Relaxed structures: P-3m1 Mg3Sb2(0001) on Fd-3m Ge(110)

5 cells of Mg3Sb2(0001) on 4 of Ge(110), with [1-100] along [1-10]; the film is strained by +1.3% and −0.7% in the plane and −0.1% along its normal. The learned potential PET-MAD placed the film on the substrate, for up to three pairs of terminations. DFT then relaxed up to 6 Å on each side of the interface, with the rest of the substrate held and the rest of the film rigid, and the same atoms of each slab alone.

The interface (88 Ge, 8 H, 60 Mg and 40 Sb atoms), relaxed in r2SCAN+rVV10:
196
Lattice="-8.0016 0 0 -4.0008 -11.316 0 0 0 64" pbc="T T F"
H -7.991 -9.374 7.025
H -3.99 -9.374 7.025
H -10.001 -6.181 7.022
H -6 -6.181 7.022
H -7.991 -3.716 7.025
H -3.99 -3.716 7.025
H -6 -0.522 7.022
H -1.999 -0.522 7.022
Ge -7.998 -8.464 8.267
Ge -3.997 -8.464 8.267
Ge -9.998 -7.087 8.267
Ge -5.997 -7.087 8.267
Ge -7.998 -2.807 8.267
Ge -3.997 -2.807 8.267
Ge -5.997 -1.429 8.267
Ge -1.997 -1.429 8.267
Ge -9.998 -11.315 10.239
Ge -5.998 -11.315 10.239
Ge -7.998 -9.898 10.238
Ge -3.997 -9.898 10.238
Ge -9.998 -5.657 10.239
Ge -5.998 -5.657 10.239
Ge -7.998 -4.24 10.238
Ge -3.997 -4.24 10.238
Ge -8 -8.487 12.241
Ge -3.999 -8.487 12.241
Ge -9.999 -7.07 12.241
Ge -5.999 -7.07 12.241
Ge -8 -2.829 12.241
Ge -3.999 -2.829 12.241
Ge -5.999 -1.412 12.241
Ge -1.998 -1.412 12.241
Ge -8.002 -9.902 14.242
Ge -4.001 -9.902 14.242
Ge -6.001 -5.658 14.242
Ge -2 -5.658 14.242
Ge -8.002 -4.244 14.242
Ge -4.001 -4.244 14.242
Ge -6.001 0 14.242
Ge -2 0 14.242
Ge -8.002 -8.487 16.242
Ge -4.001 -8.487 16.242
Ge -10.002 -7.073 16.242
Ge -6.001 -7.073 16.242
Ge -8.002 -2.829 16.242
Ge -4.001 -2.829 16.242
Ge -6.001 -1.414 16.242
Ge -2 -1.414 16.242
Ge -8.002 -9.902 18.242
Ge -4.001 -9.902 18.242
Ge -6.001 -5.658 18.242
Ge -2 -5.658 18.242
Ge -8.002 -4.244 18.242
Ge -4.001 -4.244 18.242
Ge -6.001 0 18.242
Ge -2 0 18.242
Ge -8.002 -8.487 20.243
Ge -4.001 -8.487 20.243
Ge -10.002 -7.073 20.243
Ge -6.001 -7.073 20.243
Ge -8.002 -2.829 20.243
Ge -4.001 -2.829 20.243
Ge -6.001 -1.414 20.243
Ge -2 -1.414 20.243
Ge -8.002 -9.902 22.243
Ge -4.001 -9.902 22.243
Ge -6.001 -5.658 22.243
Ge -2 -5.658 22.243
Ge -8.002 -4.244 22.243
Ge -4.001 -4.244 22.243
Ge -6.001 0 22.243
Ge -2 0 22.243
Ge -7.989 -8.438 24.189
Ge -10.011 -7.076 24.204
Ge -7.967 -2.822 24.213
Ge -1.982 -1.43 24.207
Ge -3.976 -8.512 24.289
Ge -5.953 -7.052 24.298
Ge -3.997 -2.832 24.295
Ge -5.984 -1.397 24.291
Ge -8.002 -9.878 26.134
Ge -6.001 -11.295 26.153
Ge -9.963 -5.678 26.17
Ge -7.992 -4.256 26.163
Ge -5.965 -5.643 26.345
Ge -3.925 -4.236 26.349
Ge -3.986 -9.914 26.359
Ge -5.968 -0.025 26.367
Ge -8.129 -8.592 28.186
Ge -8.092 -2.975 28.2
Ge -1.825 -1.21 28.215
Ge -6.094 -7.161 28.337
Ge -9.905 -6.856 28.277
Ge -3.881 -8.414 28.417
Ge -3.738 -2.793 28.445
Ge -6.003 -1.657 28.365
Mg -8.049 -11.093 29.351
Mg -4.769 -10.954 30.137
Mg -3.589 -5.998 30.156
Mg -8.173 -3.752 30.663
Mg -8.341 -8.148 30.809
Sb -6.458 -6.009 30.814
Sb -6.613 -1.258 31.03
Sb -2.941 -3.464 31.093
Sb -3.102 -8.598 31.232
Sb -6.942 -10.405 31.768
Mg -5.397 -3.549 32.502
Mg -5.518 -8.153 32.715
Mg -9.594 -10.583 32.815
Mg -2.196 -5.923 33.184
Mg -2.159 -1.373 33.191
Sb -8.8 -8.154 34.538
Sb -4.798 -5.895 34.514
Sb -8.766 -3.677 34.456
Sb -4.782 -1.453 34.635
Sb -4.717 -10.471 34.673
Mg -7.402 -10.459 35.566
Mg -3.401 -8.196 35.566
Mg -7.402 -5.933 35.566
Mg -3.401 -3.67 35.566
Mg -7.402 -1.407 35.566
Mg -4.754 -10.461 37.488
Mg -8.755 -8.198 37.488
Mg -4.754 -5.935 37.488
Mg -8.755 -3.672 37.488
Mg -4.754 -1.409 37.488
Sb -7.4 -10.46 38.487
Sb -3.399 -8.197 38.487
Sb -7.4 -5.934 38.487
Sb -3.399 -3.671 38.487
Sb -7.4 -1.407 38.487
Mg -10.079 -10.46 40.125
Mg -6.079 -8.197 40.125
Mg -10.079 -5.934 40.125
Mg -6.079 -3.671 40.125
Mg -2.078 -1.407 40.125
Sb -4.756 -10.46 41.763
Sb -8.757 -8.197 41.763
Sb -4.756 -5.934 41.763
Sb -8.757 -3.671 41.763
Sb -4.756 -1.407 41.763
Mg -7.402 -10.459 42.763
Mg -3.401 -8.196 42.763
Mg -7.402 -5.933 42.763
Mg -3.401 -3.67 42.763
Mg -7.402 -1.407 42.763
Mg -4.754 -10.461 44.685
Mg -8.755 -8.198 44.685
Mg -4.754 -5.935 44.685
Mg -8.755 -3.672 44.685
Mg -4.754 -1.409 44.685
Sb -7.4 -10.46 45.684
Sb -3.399 -8.197 45.684
Sb -7.4 -5.934 45.684
Sb -3.399 -3.671 45.684
Sb -7.4 -1.407 45.684
Mg -10.079 -10.46 47.322
Mg -6.079 -8.197 47.322
Mg -10.079 -5.934 47.322
Mg -6.079 -3.671 47.322
Mg -2.078 -1.407 47.322
Sb -4.756 -10.46 48.96
Sb -8.757 -8.197 48.96
Sb -4.756 -5.934 48.96
Sb -8.757 -3.671 48.96
Sb -4.756 -1.407 48.96
Mg -7.402 -10.459 49.96
Mg -3.401 -8.196 49.96
Mg -7.402 -5.933 49.96
Mg -3.401 -3.67 49.96
Mg -7.402 -1.407 49.96
Mg -4.754 -10.461 51.881
Mg -8.755 -8.198 51.881
Mg -4.754 -5.935 51.881
Mg -8.755 -3.672 51.881
Mg -4.754 -1.409 51.881
Sb -7.4 -10.462 52.885
Sb -3.399 -8.198 52.885
Sb -7.4 -5.935 52.885
Sb -3.399 -3.672 52.885
Sb -7.4 -1.409 52.885
Mg -10.09 -10.465 54.456
Mg -6.089 -8.202 54.456
Mg -10.09 -5.939 54.456
Mg -6.089 -3.676 54.456
Mg -2.088 -1.413 54.456
Sb -4.84 -10.461 56.193
Sb -8.841 -8.198 56.193
Sb -4.84 -5.935 56.193
Sb -8.841 -3.671 56.193
Sb -4.84 -1.408 56.193
Mg -7.481 -10.459 56.88
Mg -3.48 -8.196 56.88
Mg -7.481 -5.933 56.88
Mg -3.48 -3.67 56.88
Mg -7.481 -1.407 56.88

The strained slab of P-3m1 Mg3Sb2(0001) alone (60 Mg and 40 Sb atoms), relaxed in r2SCAN+rVV10:
100
Lattice="-8.0016 0 0 -4.0008 -11.316 0 0 0 40.32" pbc="T T F"
Mg -4.273 -5.976 6.825
Mg -4.287 -1.429 6.88
Mg -4.348 -10.539 7.115
Mg -8.353 -8.198 7.307
Sb -6.833 -5.991 7.696
Sb -3.008 -3.712 7.699
Sb -6.86 -1.404 7.711
Sb -6.988 -10.519 7.757
Sb -3.031 -8.22 7.757
Mg -8.305 -3.708 7.953
Mg -5.423 -3.735 9.338
Mg -5.703 -8.158 9.409
Mg -9.839 -10.589 9.486
Mg -10.092 -6.061 9.642
Mg -2.059 -1.332 9.625
Sb -8.579 -8.247 11.136
Sb -8.599 -3.715 11.102
Sb -4.573 -10.5 11.157
Sb -4.588 -5.974 11.212
Sb -4.584 -1.461 11.2
Mg -7.22 -10.505 12.153
Mg -3.219 -8.242 12.153
Mg -7.22 -5.979 12.153
Mg -3.219 -3.716 12.153
Mg -7.22 -1.453 12.153
Mg -4.572 -10.508 14.074
Mg -8.572 -8.245 14.074
Mg -4.572 -5.981 14.074
Mg -8.572 -3.718 14.074
Mg -4.572 -1.455 14.074
Sb -7.218 -10.506 15.073
Sb -3.217 -8.243 15.073
Sb -7.218 -5.98 15.073
Sb -3.217 -3.717 15.073
Sb -7.218 -1.454 15.073
Mg -9.898 -10.506 16.711
Mg -5.897 -8.243 16.711
Mg -9.898 -5.98 16.711
Mg -5.897 -3.717 16.711
Mg -1.896 -1.454 16.711
Sb -4.574 -10.506 18.349
Sb -8.575 -8.243 18.349
Sb -4.574 -5.98 18.349
Sb -8.575 -3.717 18.349
Sb -4.574 -1.454 18.349
Mg -7.22 -10.505 19.349
Mg -3.219 -8.242 19.349
Mg -7.22 -5.979 19.349
Mg -3.219 -3.716 19.349
Mg -7.22 -1.453 19.349
Mg -4.572 -10.508 21.271
Mg -8.572 -8.245 21.271
Mg -4.572 -5.981 21.271
Mg -8.572 -3.718 21.271
Mg -4.572 -1.455 21.271
Sb -7.218 -10.506 22.27
Sb -3.217 -8.243 22.27
Sb -7.218 -5.98 22.27
Sb -3.217 -3.717 22.27
Sb -7.218 -1.454 22.27
Mg -9.898 -10.506 23.908
Mg -5.897 -8.243 23.908
Mg -9.898 -5.98 23.908
Mg -5.897 -3.717 23.908
Mg -1.896 -1.454 23.908
Sb -4.574 -10.506 25.546
Sb -8.575 -8.243 25.546
Sb -4.574 -5.98 25.546
Sb -8.575 -3.717 25.546
Sb -4.574 -1.454 25.546
Mg -7.22 -10.505 26.546
Mg -3.219 -8.242 26.546
Mg -7.22 -5.979 26.546
Mg -3.219 -3.716 26.546
Mg -7.22 -1.453 26.546
Mg -4.572 -10.508 28.468
Mg -8.572 -8.245 28.468
Mg -4.572 -5.981 28.468
Mg -8.572 -3.718 28.468
Mg -4.572 -1.455 28.468
Sb -7.218 -10.508 29.472
Sb -3.217 -8.245 29.472
Sb -7.218 -5.981 29.472
Sb -3.217 -3.718 29.472
Sb -7.218 -1.455 29.472
Mg -9.908 -10.512 31.042
Mg -5.907 -8.248 31.042
Mg -9.908 -5.985 31.042
Mg -5.907 -3.722 31.042
Mg -1.906 -1.459 31.042
Sb -4.658 -10.507 32.779
Sb -8.659 -8.244 32.779
Sb -4.658 -5.981 32.779
Sb -8.659 -3.717 32.779
Sb -4.658 -1.454 32.779
Mg -7.299 -10.505 33.466
Mg -3.298 -8.242 33.466
Mg -7.299 -5.979 33.466
Mg -3.298 -3.716 33.466
Mg -7.299 -1.453 33.466
